Relaxed structures: Im-3m Ta(110) on Im-3m Cs(100)

15 cells of Ta(110) on 3 of Cs(100), with [1-11] along [01-1]; the film is strained by +2.4% and −3.4% in the plane and +0.6% along its normal. The learned potential PET-MAD placed the film on the substrate, for up to three pairs of terminations. DFT then relaxed up to 6 Å on each side of the interface, with the rest of the substrate held and the rest of the film rigid, and the same atoms of each slab alone.

The interface (Cs12Ta75), relaxed in r2SCAN+rVV10:
87
Lattice="6.1606 6.1606 0 -12.3211 6.1606 0 0 0 33.6" pbc="T T F"
Cs -3.079 3.079 6.663
Cs -9.24 9.24 6.663
Cs -3.079 9.239 6.663
Cs -6.16 6.155 9.74
Cs 0.001 6.155 9.74
Cs -6.159 12.316 9.74
Cs -0.16 2.851 14.238
Cs 3.048 5.686 14.228
Cs -3.084 5.992 14.242
Cs -9.086 6.212 14.21
Cs 0.073 9.104 14.223
Cs -5.805 9.2 14.24
Ta -1.387 1.267 17.738
Ta -3.84 2.502 17.715
Ta -1.795 4.555 17.743
Ta -11.243 6.203 17.72
Ta 0.252 6.61 17.712
Ta -6.733 7.021 17.72
Ta -2.194 7.84 17.733
Ta -9.178 8.254 17.721
Ta -7.133 10.307 17.744
Ta 0.678 3.318 17.768
Ta -6.307 3.735 17.767
Ta -8.782 4.965 17.752
Ta 2.713 5.381 17.775
Ta -4.267 5.789 17.755
Ta -4.661 9.068 17.755
Ta 0.876 1.679 20.026
Ta -1.59 2.909 20.024
Ta 2.929 3.733 20.025
Ta -4.054 4.143 20.022
Ta 0.464 4.969 20.023
Ta -6.519 5.382 20.022
Ta 4.983 5.79 20.023
Ta -2 6.2 20.027
Ta -8.983 6.612 20.027
Ta 2.517 7.022 20.027
Ta -4.464 7.431 20.026
Ta 0.054 8.249 20.027
Ta -6.93 8.66 20.026
Ta -2.41 9.482 20.021
Ta -4.874 10.717 20.024
Ta -1.384 1.27 22.349
Ta -3.848 2.502 22.349
Ta 0.669 3.324 22.349
Ta -6.313 3.735 22.349
Ta -1.795 4.556 22.349
Ta -8.777 4.967 22.349
Ta 2.723 5.377 22.349
Ta -4.259 5.788 22.349
Ta -11.241 6.199 22.349
Ta 0.259 6.609 22.349
Ta -6.723 7.02 22.349
Ta -2.206 7.841 22.349
Ta -9.188 8.252 22.349
Ta -4.67 9.074 22.349
Ta -7.134 10.306 22.349
Ta 0.877 1.679 24.72
Ta -1.587 2.912 24.72
Ta 2.931 3.733 24.72
Ta -4.051 4.144 24.72
Ta 0.466 4.965 24.72
Ta -6.516 5.376 24.72
Ta 4.984 5.786 24.72
Ta -1.998 6.197 24.72
Ta -8.98 6.608 24.72
Ta 2.52 7.019 24.72
Ta -4.462 7.429 24.72
Ta 0.056 8.251 24.72
Ta -6.926 8.661 24.72
Ta -2.409 9.483 24.72
Ta -4.873 10.715 24.72
Ta -1.376 1.268 26.938
Ta -3.84 2.5 26.938
Ta 0.678 3.321 26.938
Ta -6.304 3.732 26.938
Ta -1.786 4.553 26.938
Ta -8.768 4.964 26.938
Ta 2.732 5.375 26.938
Ta -4.25 5.785 26.938
Ta -11.232 6.196 26.938
Ta 0.267 6.607 26.938
Ta -6.715 7.017 26.938
Ta -2.197 7.839 26.938
Ta -9.179 8.249 26.938
Ta -4.661 9.071 26.938
Ta -7.125 10.303 26.938

The strained slab of Im-3m Ta(110) alone (Ta75), relaxed in r2SCAN+rVV10:
75
Lattice="6.1606 6.1606 0 -12.3211 6.1606 0 0 0 22.4" pbc="T T F"
Ta -1.381 1.272 6.615
Ta -3.846 2.505 6.615
Ta 0.672 3.326 6.615
Ta -6.31 3.736 6.615
Ta -1.792 4.558 6.615
Ta -8.774 4.969 6.615
Ta 2.725 5.379 6.615
Ta -4.256 5.79 6.615
Ta -11.238 6.201 6.615
Ta 0.262 6.612 6.615
Ta -6.72 7.023 6.615
Ta -2.203 7.844 6.615
Ta -9.185 8.254 6.615
Ta -4.667 9.076 6.615
Ta -7.131 10.308 6.615
Ta 0.878 1.683 8.877
Ta -1.587 2.916 8.877
Ta 2.931 3.737 8.877
Ta -4.051 4.148 8.878
Ta 0.467 4.969 8.877
Ta -6.515 5.38 8.877
Ta 4.985 5.79 8.877
Ta -1.997 6.201 8.877
Ta -8.979 6.612 8.877
Ta 2.52 7.023 8.877
Ta -4.462 7.433 8.877
Ta 0.056 8.255 8.877
Ta -6.926 8.665 8.877
Ta -2.408 9.487 8.877
Ta -4.872 10.719 8.877
Ta -1.383 1.272 11.201
Ta -3.847 2.504 11.201
Ta 0.671 3.326 11.201
Ta -6.311 3.736 11.201
Ta -1.794 4.558 11.201
Ta -8.776 4.968 11.201
Ta 2.724 5.379 11.201
Ta -4.258 5.79 11.201
Ta -11.24 6.201 11.201
Ta 0.26 6.611 11.201
Ta -6.722 7.022 11.201
Ta -2.204 7.843 11.201
Ta -9.186 8.254 11.201
Ta -4.669 9.075 11.201
Ta -7.133 10.308 11.201
Ta 0.878 1.681 13.572
Ta -1.586 2.913 13.572
Ta 2.932 3.735 13.572
Ta -4.05 4.146 13.572
Ta 0.468 4.967 13.572
Ta -6.514 5.378 13.572
Ta 4.985 5.788 13.572
Ta -1.997 6.199 13.572
Ta -8.979 6.61 13.572
Ta 2.521 7.02 13.572
Ta -4.461 7.431 13.572
Ta 0.057 8.253 13.572
Ta -6.925 8.663 13.572
Ta -2.407 9.485 13.572
Ta -4.872 10.717 13.572
Ta -1.374 1.269 15.791
Ta -3.839 2.502 15.791
Ta 0.679 3.323 15.791
Ta -6.303 3.734 15.791
Ta -1.785 4.555 15.791
Ta -8.767 4.966 15.791
Ta 2.733 5.376 15.791
Ta -4.249 5.787 15.791
Ta -11.231 6.198 15.791
Ta 0.269 6.609 15.791
Ta -6.713 7.019 15.791
Ta -2.196 7.841 15.791
Ta -9.178 8.251 15.791
Ta -4.66 9.073 15.791
Ta -7.124 10.305 15.791
